Relaxed crystal structures

Ni2ZrO4 (Fd-3m), relaxed in r2SCAN+U:
{"group": "Fd-3m", "origin": 2, "cell": {"a": 8.596}, "sites": [["Ni", "16c", 0, 0, 0], ["Zr", "8b", 0.375, 0.375, 0.375], ["O", "32e", 0.2422, 0.2422, 0.2422]]}

Ni2HfO4 (Fd-3m), relaxed in r2SCAN+U:
{"group": "Fd-3m", "origin": 2, "cell": {"a": 8.57}, "sites": [["Ni", "16c", 0, 0, 0], ["Hf", "8b", 0.375, 0.375, 0.375], ["O", "32e", 0.2429, 0.2429, 0.2429]]}
